Relaxed structures from a DFT study of Ni on Mo's site at the 1/2⟨111⟩ 71° mixed dislocation in Mo (Im-3m)

They can include metastable forms and reference structures, such as a clean host or a free molecule. Learned potentials proposed many of the starting structures, and made any amorphous part.

The defect in the dipole's cell (Mo608Ni), relaxed in PBEsol with the first 420 atoms held:
609
Lattice="37.2058 0 -0.4518 1.2365 31.0146 0.4354 0 0 8.1315" pbc="T T T"
Mo 36.503 13.11 -0.17
Mo 28.993 4.07 -0.117
Mo 36.82 4.25 -0.085
Mo 21.181 4.267 -0.144
Mo 25.13 6.333 -0.12
Mo 32.86 6.316 -0.112
Mo 17.371 6.608 -0.111
Mo 28.992 8.49 -0.117
Mo 36.648 8.634 -0.127
Mo 21.357 8.67 -0.1
Mo 32.789 10.741 -0.128
Mo 25.204 10.775 -0.101
Mo 28.992 12.929 -0.115
Mo 21.506 13.174 -0.055
Mo 13.905 9.036 0.001
Mo 17.725 11.089 -0.047
Mo 14.124 13.567 0.037
Mo 17.855 15.637 0.018
Mo 10.41 11.468 0.111
Mo 10.399 15.875 0.106
Mo 6.924 9.01 0.228
Mo 6.688 13.537 0.182
Mo 2.95 15.581 0.2
Mo 3.434 6.584 0.337
Mo 3.089 11.046 0.273
Mo 3.693 2.279 0.429
Mo 7.634 4.643 0.438
Mo 38.205 30.953 0.424
Mo 7.77 0.3 0.521
Mo 15.705 0.194 0.643
Mo 11.747 2.535 0.604
Mo 19.779 2.158 0.719
Mo 15.888 4.507 0.737
Mo 11.963 6.821 0.708
Mo 35.222 15.301 0.719
Mo 35.569 2.031 0.842
Mo 31.592 4.093 0.797
Mo 23.794 4.17 0.767
Mo 27.705 6.286 0.785
Mo 35.445 6.386 0.794
Mo 19.969 6.503 0.786
Mo 31.546 8.502 0.784
Mo 23.896 8.584 0.795
Mo 16.336 8.886 0.841
Mo 27.727 10.72 0.792
Mo 35.31 10.815 0.764
Mo 20.198 10.967 0.831
Mo 31.505 12.939 0.774
Mo 23.987 13.062 0.827
Mo 16.582 13.432 0.902
Mo 20.321 15.509 0.894
Mo 5.072 28.987 0.946
Mo 9.275 9.206 1.041
Mo 12.848 11.391 0.952
Mo 9.16 13.642 1.036
Mo 12.898 15.846 0.98
Mo 16.654 17.957 0.961
Mo 9.136 18.08 1.014
Mo 5.331 20.204 1.024
Mo 12.914 20.298 0.997
Mo 16.745 22.435 0.993
Mo 9.094 22.517 1.004
Mo 5.196 24.632 0.994
Mo 12.935 24.733 1.003
Mo 16.847 26.849 1.021
Mo 9.049 26.926 0.991
Mo 12.955 29.146 1.013
Mo 5.542 11.198 1.137
Mo 5.418 15.718 1.07
Mo 1.664 17.777 1.082
Mo 6.079 6.699 1.244
Mo 1.978 8.735 1.219
Mo 1.771 13.242 1.159
Mo 2.253 4.361 1.279
Mo 2.436 0.066 1.365
Mo 6.379 2.417 1.367
Mo 10.411 0.344 1.469
Mo 10.405 4.759 1.465
Mo 18.37 0.067 1.57
Mo 14.434 2.425 1.569
Mo 37.691 15.438 1.589
Mo 26.396 4.1 1.68
Mo 34.199 4.157 1.712
Mo 18.549 4.379 1.656
Mo 30.28 6.28 1.691
Mo 22.553 6.41 1.687
Mo 14.726 6.717 1.691
Mo 26.442 8.519 1.693
Mo 34.1 8.553 1.686
Mo 18.83 8.77 1.719
Mo 30.258 10.707 1.687
Mo 22.694 10.862 1.719
Mo 26.483 12.975 1.71
Mo 34.012 13.005 1.66
Mo 15.277 11.234 1.798
Mo 19.039 13.299 1.776
Mo 19.135 17.845 1.843
Mo 11.562 9.219 1.891
Mo 11.65 13.653 1.893
Mo 7.902 15.827 1.942
Mo 15.384 15.757 1.855
Mo 11.649 18.09 1.903
Mo 15.437 20.244 1.889
Mo 7.852 20.278 1.916
Mo 3.993 22.384 1.915
Mo 11.648 22.529 1.905
Mo 7.78 24.703 1.9
Mo 15.511 24.686 1.909
Mo 3.821 26.769 1.873
Mo 11.648 26.949 1.905
Mo 7.714 29.086 1.871
Mo 15.577 29.082 1.937
Mo 7.973 11.368 1.982
Mo 4.231 13.387 2.03
Mo 4.138 17.908 1.959
Mo 0.83 6.478 2.149
Mo 4.482 8.855 2.097
Mo 0.609 10.919 2.105
Mo 1.02 2.149 2.216
Mo 4.919 4.491 2.198
Mo 8.834 6.815 2.218
Mo 5.109 0.192 2.293
Mo 9.07 2.532 2.331
Mo 13.05 0.301 2.416
Mo 17.114 2.289 2.507
Mo 13.177 4.653 2.495
Mo 36.503 13.11 2.54
Mo 28.993 4.07 2.593
Mo 36.82 4.25 2.625
Mo 21.181 4.267 2.567
Mo 25.13 6.333 2.59
Mo 32.86 6.316 2.599
Mo 17.371 6.608 2.6
Mo 28.992 8.49 2.594
Mo 36.648 8.634 2.584
Mo 21.357 8.67 2.61
Mo 32.789 10.741 2.583
Mo 25.204 10.775 2.61
Mo 28.992 12.929 2.596
Mo 13.905 9.036 2.712
Mo 17.725 11.089 2.663
Mo 21.506 13.174 2.656
Mo 14.124 13.567 2.748
Mo 17.855 15.637 2.729
Mo 2.414 28.87 2.735
Mo 10.41 11.467 2.822
Mo 10.399 15.875 2.816
Mo 6.629 18.014 2.839
Mo 14.158 18.044 2.789
Mo 2.826 20.1 2.846
Mo 17.947 20.157 2.78
Mo 10.383 20.311 2.812
Mo 6.541 22.465 2.813
Mo 14.199 22.5 2.805
Mo 18.088 24.609 2.811
Mo 10.36 24.739 2.807
Mo 6.441 26.862 2.786
Mo 14.244 26.919 2.819
Mo 10.339 29.147 2.796
Mo 6.924 9.01 2.939
Mo 6.688 13.537 2.893
Mo 2.95 15.581 2.911
Mo 18.212 28.98 2.86
Mo 3.434 6.584 3.047
Mo 3.089 11.046 2.983
Mo 3.693 2.279 3.139
Mo 7.634 4.643 3.148
Mo 38.205 30.953 3.135
Mo 7.77 0.3 3.232
Mo 11.747 2.535 3.315
Mo 15.705 0.194 3.353
Mo 19.779 2.158 3.43
Mo 15.888 4.507 3.448
Mo 11.963 6.821 3.419
Mo 35.222 15.301 3.429
Mo 31.592 4.093 3.508
Mo 23.794 4.17 3.477
Mo 27.705 6.286 3.495
Mo 35.445 6.386 3.505
Mo 19.969 6.503 3.497
Mo 31.546 8.502 3.495
Mo 23.896 8.584 3.505
Mo 27.727 10.72 3.502
Mo 35.31 10.815 3.475
Mo 20.198 10.967 3.542
Mo 31.505 12.939 3.485
Mo 23.987 13.062 3.537
Mo 35.569 2.031 3.553
Mo 16.336 8.886 3.552
Mo 16.582 13.432 3.612
Mo 20.321 15.509 3.605
Mo 12.848 11.391 3.662
Mo 9.16 13.642 3.746
Mo 12.898 15.846 3.691
Mo 16.654 17.957 3.672
Mo 9.136 18.08 3.725
Mo 5.331 20.204 3.735
Mo 12.914 20.298 3.707
Mo 16.745 22.435 3.704
Mo 9.094 22.517 3.714
Mo 5.196 24.632 3.704
Mo 12.935 24.733 3.714
Mo 16.847 26.849 3.732
Mo 9.049 26.926 3.701
Mo 5.072 28.987 3.657
Mo 12.955 29.146 3.724
Mo 9.274 9.205 3.752
Mo 5.542 11.198 3.848
Mo 5.418 15.718 3.78
Mo 1.664 17.777 3.792
Mo 1.978 8.735 3.929
Mo 1.771 13.242 3.869
Mo 2.253 4.361 3.99
Mo 6.079 6.699 3.954
Mo 2.436 0.066 4.075
Mo 6.379 2.417 4.078
Mo 10.411 0.344 4.179
Mo 10.405 4.759 4.176
Mo 18.37 0.067 4.28
Mo 14.434 2.425 4.279
Mo 37.691 15.438 4.299
Mo 26.396 4.1 4.39
Mo 34.199 4.157 4.423
Mo 18.549 4.379 4.367
Mo 30.28 6.28 4.402
Mo 22.553 6.41 4.398
Mo 14.726 6.717 4.402
Mo 26.442 8.519 4.404
Mo 34.1 8.553 4.396
Mo 18.83 8.77 4.429
Mo 30.258 10.707 4.397
Mo 22.694 10.862 4.429
Mo 26.483 12.975 4.42
Mo 34.012 13.005 4.37
Mo 15.277 11.234 4.509
Mo 19.039 13.299 4.487
Mo 11.562 9.219 4.602
Mo 11.65 13.653 4.603
Mo 15.384 15.757 4.565
Mo 19.135 17.845 4.553
Mo 11.649 18.09 4.613
Mo 15.437 20.244 4.6
Mo 7.852 20.278 4.627
Mo 3.993 22.384 4.626
Mo 11.648 22.529 4.616
Mo 7.78 24.703 4.61
Mo 15.511 24.686 4.619
Mo 3.821 26.769 4.584
Mo 11.648 26.949 4.616
Mo 7.714 29.086 4.581
Mo 15.577 29.082 4.647
Mo 7.973 11.368 4.693
Mo 4.231 13.387 4.741
Mo 7.902 15.827 4.653
Mo 4.138 17.908 4.669
Mo 4.482 8.855 4.808
Mo 0.609 10.919 4.816
Mo 1.02 2.149 4.926
Mo 4.919 4.491 4.909
Mo 0.83 6.478 4.86
Mo 8.834 6.815 4.928
Mo 5.109 0.192 5.004
Mo 9.07 2.532 5.041
Mo 13.05 0.301 5.126
Mo 17.114 2.289 5.218
Mo 13.177 4.653 5.205
Mo 28.993 4.07 5.304
Mo 36.82 4.25 5.336
Mo 21.181 4.267 5.277
Mo 25.13 6.333 5.301
Mo 32.86 6.316 5.309
Mo 17.371 6.608 5.31
Mo 28.992 8.49 5.304
Mo 36.648 8.634 5.294
Mo 21.357 8.67 5.321
Mo 32.788 10.741 5.293
Mo 25.204 10.775 5.32
Mo 28.992 12.929 5.307
Mo 36.503 13.11 5.251
Mo 13.905 9.036 5.422
Mo 17.725 11.089 5.374
Mo 21.506 13.174 5.366
Mo 17.855 15.637 5.439
Mo 2.414 28.87 5.445
Mo 10.41 11.467 5.532
Mo 14.124 13.567 5.459
Mo 10.399 15.875 5.527
Mo 14.158 18.044 5.5
Mo 17.947 20.157 5.49
Mo 10.383 20.311 5.522
Mo 6.541 22.465 5.524
Mo 14.199 22.5 5.516
Mo 18.088 24.609 5.522
Mo 10.36 24.739 5.518
Mo 6.441 26.862 5.497
Mo 14.244 26.919 5.529
Mo 10.339 29.147 5.507
Mo 6.924 9.01 5.649
Mo 6.688 13.537 5.603
Mo 2.95 15.581 5.621
Mo 6.629 18.014 5.55
Mo 2.826 20.1 5.556
Mo 18.212 28.98 5.57
Mo 3.089 11.046 5.694
Mo 3.693 2.279 5.85
Mo 3.434 6.584 5.758
Mo 38.205 30.953 5.845
Mo 7.77 0.3 5.942
Mo 7.634 4.642 5.859
Mo 11.747 2.535 6.025
Mo 15.705 0.194 6.064
Mo 19.779 2.158 6.14
Mo 11.963 6.821 6.129
Mo 35.222 15.301 6.14
Mo 31.592 4.093 6.218
Mo 23.794 4.17 6.188
Mo 15.888 4.507 6.158
Mo 27.705 6.286 6.206
Mo 35.445 6.386 6.215
Mo 19.969 6.503 6.207
Mo 31.546 8.502 6.205
Mo 23.896 8.584 6.216
Mo 27.727 10.72 6.213
Mo 35.31 10.815 6.185
Mo 31.505 12.939 6.195
Mo 23.987 13.062 6.248
Mo 35.569 2.031 6.263
Mo 16.336 8.886 6.262
Mo 20.198 10.967 6.252
Mo 16.582 13.432 6.323
Mo 20.321 15.509 6.315
Mo 12.848 11.39 6.373
Mo 12.898 15.846 6.401
Mo 16.654 17.957 6.382
Mo 9.136 18.08 6.435
Mo 5.331 20.204 6.445
Mo 12.914 20.298 6.418
Mo 16.745 22.435 6.415
Mo 9.094 22.517 6.425
Mo 5.196 24.632 6.415
Mo 12.935 24.733 6.424
Mo 16.847 26.849 6.442
Mo 9.049 26.926 6.412
Mo 5.072 28.987 6.367
Mo 12.955 29.146 6.434
Mo 9.274 9.206 6.463
Mo 9.16 13.642 6.457
Mo 5.418 15.718 6.491
Mo 1.664 17.777 6.503
Mo 1.978 8.735 6.64
Mo 5.542 11.198 6.558
Mo 1.771 13.242 6.58
Mo 2.253 4.361 6.7
Mo 6.079 6.699 6.665
Mo 2.436 0.066 6.786
Mo 6.379 2.417 6.789
Mo 10.411 0.344 6.89
Mo 10.405 4.758 6.887
Mo 18.37 0.067 6.991
Mo 14.434 2.425 6.99
Mo 37.691 15.438 7.009
Mo 26.396 4.1 7.101
Mo 34.199 4.157 7.134
Mo 18.549 4.379 7.078
Mo 30.28 6.28 7.113
Mo 22.553 6.41 7.109
Mo 14.726 6.717 7.113
Mo 26.442 8.519 7.115
Mo 34.1 8.553 7.107
Mo 18.83 8.77 7.14
Mo 30.258 10.707 7.108
Mo 22.694 10.862 7.14
Mo 26.483 12.975 7.131
Mo 34.012 13.005 7.081
Mo 15.277 11.234 7.22
Mo 19.039 13.299 7.198
Mo 11.562 9.219 7.313
Mo 11.65 13.653 7.314
Mo 15.384 15.757 7.276
Mo 19.135 17.845 7.264
Mo 11.649 18.09 7.324
Mo 15.437 20.244 7.311
Mo 7.852 20.278 7.338
Mo 3.993 22.384 7.337
Mo 11.648 22.529 7.327
Mo 7.78 24.703 7.321
Mo 15.511 24.686 7.33
Mo 3.821 26.769 7.295
Mo 11.648 26.949 7.327
Mo 7.714 29.086 7.292
Mo 7.973 11.368 7.404
Mo 7.902 15.827 7.364
Mo 4.138 17.908 7.38
Mo 15.577 29.082 7.358
Mo 4.482 8.855 7.519
Mo 0.609 10.919 7.527
Mo 4.231 13.387 7.452
Mo 1.02 2.149 7.637
Mo 4.919 4.491 7.62
Mo 0.83 6.478 7.571
Mo 8.834 6.815 7.639
Mo 5.109 0.192 7.715
Mo 13.05 0.301 7.837
Mo 9.07 2.532 7.752
Mo 17.114 2.289 7.929
Mo 13.177 4.653 7.916
Mo 14.158 18.044 8.211
Mo 17.947 20.157 8.201
Mo 10.383 20.311 8.233
Mo 6.541 22.465 8.235
Mo 14.199 22.5 8.227
Mo 18.088 24.609 8.233
Mo 10.36 24.739 8.229
Mo 6.441 26.862 8.208
Mo 14.244 26.919 8.24
Mo 2.414 28.87 8.156
Mo 10.339 29.147 8.218
Mo 6.629 18.014 8.261
Mo 2.826 20.1 8.267
Mo 18.212 28.98 8.281
Mo 32.736 15.2 -0.156
Mo 25.066 1.93 -0.146
Mo 32.926 1.934 -0.08
Mo 25.259 15.262 -0.068
Mo 21.601 17.715 0.01
Mo 25.353 19.768 -0.017
Mo 21.804 22.246 0.069
Mo 25.92 24.275 0.101
Mo 22.1 26.636 0.135
Mo 26.229 28.561 0.231
Mo 22.278 30.946 0.222
Mo 30.285 26.319 0.301
Mo 30.232 30.667 0.325
Mo 34.27 28.608 0.425
Mo 35.09 19.827 0.649
Mo 34.58 24.32 0.552
Mo 31.475 17.395 0.748
Mo 31.33 21.846 0.738
Mo 27.684 1.868 0.777
Mo 27.745 15.177 0.805
Mo 27.79 19.659 0.83
Mo 24.059 17.581 0.885
Mo 24.288 22.117 0.941
Mo 20.438 20.049 0.956
Mo 1.457 22.282 1.022
Mo 20.674 24.517 1
Mo 1.187 26.657 0.962
Mo 24.768 26.492 1.054
Mo 20.867 28.859 1.071
Ni 29.456 24.132 1.21
Mo 28.904 28.455 1.193
Mo 24.946 30.81 1.153
Mo 32.873 30.723 1.27
Mo 33.03 26.38 1.359
Mo 36.952 28.742 1.362
Mo 37.548 19.972 1.515
Mo 37.216 24.434 1.451
Mo 22.431 2.034 1.641
Mo 33.947 17.489 1.605
Mo 33.703 22.016 1.553
Mo 30.3 1.871 1.703
Mo 30.241 15.152 1.68
Mo 26.519 17.456 1.746
Mo 30.213 19.592 1.671
Mo 22.786 15.379 1.768
Mo 22.91 19.923 1.833
Mo 26.713 21.981 1.78
Mo 19.281 22.349 1.888
Mo 23.261 24.403 1.904
Mo 19.462 26.753 1.932
Mo 27.507 26.278 2.016
Mo 23.542 28.717 1.996
Mo 27.597 30.698 2.087
Mo 31.584 28.487 2.177
Mo 35.535 30.829 2.208
Mo 31.888 24.19 2.324
Mo 35.734 26.533 2.304
Mo 36.156 22.163 2.401
Mo 36.406 17.633 2.469
Mo 32.655 19.667 2.51
Mo 25.066 1.93 2.563
Mo 32.927 1.934 2.63
Mo 32.735 15.2 2.554
Mo 25.26 15.262 2.643
Mo 28.992 17.379 2.6
Mo 29.061 21.888 2.58
Mo 21.6 17.716 2.721
Mo 25.361 19.787 2.693
Mo 21.801 22.246 2.778
Mo 25.887 24.279 2.813
Mo 2.606 24.539 2.802
Mo 22.097 26.636 2.845
Mo 26.229 28.56 2.934
Mo 22.278 30.948 2.931
Mo 30.26 26.235 3.025
Mo 30.23 30.666 3.035
Mo 34.268 28.607 3.136
Mo 34.596 24.321 3.263
Mo 35.09 19.826 3.359
Mo 27.685 1.868 3.488
Mo 27.745 15.178 3.516
Mo 31.475 17.392 3.458
Mo 27.788 19.633 3.543
Mo 31.352 21.823 3.462
Mo 24.058 17.579 3.592
Mo 20.438 20.049 3.666
Mo 24.283 22.119 3.657
Mo 1.456 22.281 3.732
Mo 20.668 24.517 3.713
Mo 1.187 26.657 3.672
Mo 28.621 24.184 3.785
Mo 24.768 26.489 3.767
Mo 20.869 28.858 3.782
Mo 28.905 28.459 3.897
Mo 24.945 30.812 3.863
Mo 32.873 30.722 3.98
Mo 33.03 26.384 4.072
Mo 36.954 28.742 4.072
Mo 37.549 19.972 4.226
Mo 37.212 24.434 4.164
Mo 33.947 17.49 4.315
Mo 33.709 22.018 4.265
Mo 30.3 1.872 4.413
Mo 22.434 2.031 4.351
Mo 30.24 15.152 4.391
Mo 30.215 19.58 4.377
Mo 22.786 15.379 4.479
Mo 26.518 17.456 4.454
Mo 22.909 19.921 4.54
Mo 26.711 21.969 4.476
Mo 19.281 22.348 4.599
Mo 23.266 24.404 4.612
Mo 19.462 26.753 4.643
Mo 27.478 26.33 4.738
Mo 23.541 28.721 4.705
Mo 27.592 30.703 4.796
Mo 31.573 28.476 4.88
Mo 35.536 30.829 4.918
Mo 31.849 24.204 5.014
Mo 35.733 26.535 5.016
Mo 36.156 22.162 5.113
Mo 36.406 17.634 5.179
Mo 32.656 19.664 5.225
Mo 25.067 1.93 5.275
Mo 32.925 1.933 5.341
Mo 32.736 15.199 5.266
Mo 28.993 17.377 5.314
Mo 29.05 21.825 5.303
Mo 25.259 15.261 5.353
Mo 21.6 17.716 5.432
Mo 25.352 19.768 5.402
Mo 21.797 22.248 5.49
Mo 25.919 24.284 5.537
Mo 2.607 24.539 5.512
Mo 22.101 26.634 5.557
Mo 22.277 30.946 5.642
Mo 30.244 26.249 5.742
Mo 26.227 28.559 5.652
Mo 30.232 30.666 5.745
Mo 34.27 28.61 5.846
Mo 34.572 24.321 5.973
Mo 35.092 19.825 6.07
Mo 27.684 1.867 6.198
Mo 27.744 15.179 6.226
Mo 31.473 17.392 6.169
Mo 31.345 21.834 6.171
Mo 24.059 17.579 6.304
Mo 27.787 19.64 6.253
Mo 20.439 20.05 6.377
Mo 24.282 22.116 6.358
Mo 1.457 22.282 6.443
Mo 20.669 24.515 6.423
Mo 1.187 26.657 6.383
Mo 24.764 26.494 6.48
Mo 20.868 28.858 6.492
Mo 28.736 24.199 6.59
Mo 28.896 28.479 6.606
Mo 24.946 30.809 6.573
Mo 32.875 30.721 6.689
Mo 33.029 26.384 6.778
Mo 36.953 28.743 6.783
Mo 37.548 19.973 6.937
Mo 37.213 24.434 6.873
Mo 33.946 17.49 7.026
Mo 33.703 22.02 6.98
Mo 30.3 1.872 7.124
Mo 22.433 2.033 7.063
Mo 30.242 15.152 7.103
Mo 30.217 19.588 7.099
Mo 22.785 15.379 7.19
Mo 26.519 17.454 7.168
Mo 26.689 21.952 7.181
Mo 22.907 19.92 7.253
Mo 19.281 22.349 7.31
Mo 23.281 24.406 7.327
Mo 19.462 26.753 7.353
Mo 23.54 28.719 7.417
Mo 27.507 26.311 7.475
Mo 27.595 30.703 7.509
Mo 31.585 28.492 7.592
Mo 35.536 30.83 7.628
Mo 31.821 24.22 7.718
Mo 35.733 26.531 7.725
Mo 36.156 22.164 7.822
Mo 36.406 17.634 7.889
Mo 32.659 19.664 7.932
Mo 28.99 17.382 8.025
Mo 29.003 21.912 8.018
Mo 2.607 24.539 8.223
